Relaxed structures: Fm-3m NaCl(100) on R-3m Ca2AsI(10-14)

5 cells of NaCl(100) on 2 of Ca2AsI(10-14), with [031] along [1-210]; the film is strained by +2.1% and −0.4% in the plane and −0.1% along its normal. The learned potential PET-MAD placed the film on the substrate, for up to three pairs of terminations. DFT then relaxed up to 6 Å on each side of the interface, with the rest of the substrate held and the rest of the film rigid, and the same atoms of each slab alone.

The interface (12 As, 24 Ca, 35 Cl, 12 I and 35 Na atoms), relaxed in r2SCAN+rVV10:
118
Lattice="8.7439 0 0 0 8.961 0 0 0 50.4" pbc="T T F"
I 2.186 2.826 7.349
I 6.558 2.826 7.349
Ca 4.368 5.431 7.385
Ca 8.74 5.431 7.385
As 2.182 7.234 7.414
As 6.554 7.234 7.414
Ca 4.366 0.179 7.661
Ca 8.738 0.179 7.661
Ca 2.181 7.485 10.324
Ca 6.553 7.485 10.324
As 4.37 0.432 10.545
As 8.742 0.432 10.545
I 0 4.909 10.59
I 4.372 4.909 10.59
Ca 2.186 2.34 10.745
Ca 6.558 2.34 10.745
Ca 0 0.659 13.432
Ca 4.372 0.659 13.432
As 2.186 2.562 13.662
As 6.558 2.562 13.662
I 2.186 7.042 13.662
I 6.558 7.042 13.662
Ca 0 4.465 13.891
Ca 4.372 4.465 13.891
Ca 2.186 2.792 16.56
Ca 6.558 2.792 16.56
I 0 0.214 16.79
I 4.372 0.214 16.79
As 0 4.695 16.79
As 4.372 4.695 16.79
Ca 2.186 6.598 17.019
Ca 6.558 6.598 17.019
Ca 4.363 4.919 19.691
Ca 8.733 4.922 19.693
I 2.165 2.337 19.895
I 6.551 2.335 19.915
As 2.183 6.832 19.908
As 6.545 6.839 19.884
Ca 0 8.733 20.133
Ca 4.365 8.755 20.167
Ca 6.564 7.028 22.721
Ca 2.217 7.068 22.794
I 4.297 4.437 22.942
I 8.64 4.396 23.016
As 0.015 8.907 23.036
As 4.356 0.022 23.113
Ca 2.102 1.872 23.198
Ca 6.57 1.725 23.343
Cl 1.478 2.528 26.007
Na 0.363 8.794 26.032
Cl 6.64 1.084 26.219
Na 3.979 1.447 26.302
Cl 8.188 6.217 26.375
Na 5.524 7.057 26.41
Cl 2.906 7.77 26.415
Na 7.48 3.652 26.495
Cl 4.826 4.341 26.509
Na 2.184 5.17 26.47
Na 6.548 0.819 29.119
Cl 3.913 1.631 29.097
Na 1.316 2.518 29.128
Na 8.264 6.216 29.142
Cl 5.634 7.104 29.143
Cl 0.387 8.879 29.073
Cl 7.463 3.481 29.173
Na 4.791 4.351 29.182
Cl 2.121 5.197 29.17
Na 2.975 7.916 29.152
Cl 6.526 0.777 31.918
Na 3.903 1.674 31.918
Cl 1.28 2.57 31.918
Na 7.4 3.466 31.918
Cl 4.777 4.362 31.918
Na 2.154 5.258 31.918
Cl 8.275 6.154 31.918
Na 5.652 7.05 31.918
Cl 3.028 7.946 31.918
Na 0.405 8.842 31.918
Na 6.526 0.777 34.692
Cl 3.903 1.674 34.692
Na 1.28 2.57 34.692
Cl 7.4 3.466 34.692
Na 4.777 4.362 34.692
Cl 2.154 5.258 34.692
Na 8.275 6.154 34.692
Cl 5.652 7.05 34.692
Na 3.028 7.946 34.692
Cl 0.405 8.842 34.692
Cl 6.526 0.777 37.465
Na 3.903 1.674 37.465
Cl 1.28 2.57 37.465
Na 7.4 3.466 37.465
Cl 4.777 4.362 37.465
Na 2.154 5.258 37.465
Cl 8.275 6.154 37.465
Na 5.652 7.05 37.465
Cl 3.028 7.946 37.465
Na 0.405 8.842 37.465
Cl 3.905 1.671 40.226
Cl 7.403 3.464 40.226
Cl 2.156 5.256 40.226
Cl 5.654 7.048 40.226
Cl 0.408 8.84 40.226
Na 6.539 0.783 40.256
Na 1.292 2.575 40.256
Na 4.79 4.368 40.256
Na 8.287 6.16 40.256
Na 3.041 7.952 40.256
Na 3.908 1.673 42.957
Na 7.406 3.465 42.957
Na 2.159 5.258 42.957
Na 5.657 7.05 42.957
Na 0.41 8.842 42.957
Cl 6.53 0.775 43.062
Cl 1.283 2.567 43.062
Cl 4.781 4.359 43.062
Cl 8.278 6.151 43.062
Cl 3.032 7.944 43.062

The strained slab of Fm-3m NaCl(100) alone (35 Cl and 35 Na atoms), relaxed in r2SCAN+rVV10:
70
Lattice="8.7439 0 0 0 8.961 0 0 0 30.24" pbc="T T F"
Cl 6.509 0.775 6.755
Cl 1.264 2.562 6.756
Cl 4.759 4.357 6.753
Cl 8.258 6.149 6.752
Cl 3.013 7.944 6.751
Na 3.884 1.671 6.86
Na 7.383 3.463 6.859
Na 2.139 5.254 6.863
Na 5.637 7.045 6.858
Na 0.389 8.84 6.854
Na 4.763 4.356 9.549
Na 8.263 6.157 9.548
Na 6.513 0.775 9.552
Cl 3.885 1.669 9.586
Na 1.265 2.564 9.551
Cl 7.386 3.464 9.584
Cl 2.139 5.254 9.585
Cl 5.637 7.048 9.584
Na 3.022 7.941 9.551
Cl 0.389 8.831 9.586
Cl 6.509 0.778 12.346
Na 3.885 1.674 12.346
Cl 1.262 2.57 12.346
Na 7.383 3.466 12.346
Cl 4.76 4.362 12.346
Na 2.137 5.258 12.346
Cl 8.258 6.154 12.346
Na 5.634 7.051 12.346
Cl 3.011 7.947 12.346
Na 0.388 8.843 12.346
Na 6.509 0.778 15.119
Cl 3.885 1.674 15.119
Na 1.262 2.57 15.119
Cl 7.383 3.466 15.119
Na 4.76 4.362 15.119
Cl 2.137 5.258 15.119
Na 8.258 6.154 15.119
Cl 5.634 7.051 15.119
Na 3.011 7.947 15.119
Cl 0.388 8.843 15.119
Cl 6.509 0.778 17.892
Na 3.885 1.674 17.892
Cl 1.262 2.57 17.892
Na 7.383 3.466 17.892
Cl 4.76 4.362 17.892
Na 2.137 5.258 17.892
Cl 8.258 6.154 17.892
Na 5.634 7.051 17.892
Cl 3.011 7.947 17.892
Na 0.388 8.843 17.892
Na 6.521 0.783 20.683
Cl 3.888 1.672 20.653
Na 1.275 2.576 20.683
Cl 7.385 3.464 20.653
Na 4.773 4.368 20.683
Cl 2.139 5.256 20.653
Na 8.27 6.16 20.683
Cl 5.637 7.048 20.653
Na 3.024 7.952 20.683
Cl 0.39 8.841 20.653
Na 3.891 1.673 23.384
Na 7.388 3.466 23.384
Na 2.142 5.258 23.384
Na 5.639 7.05 23.384
Na 0.393 8.842 23.384
Cl 6.512 0.775 23.49
Cl 1.266 2.567 23.49
Cl 4.763 4.359 23.49
Cl 8.261 6.152 23.49
Cl 3.015 7.944 23.49
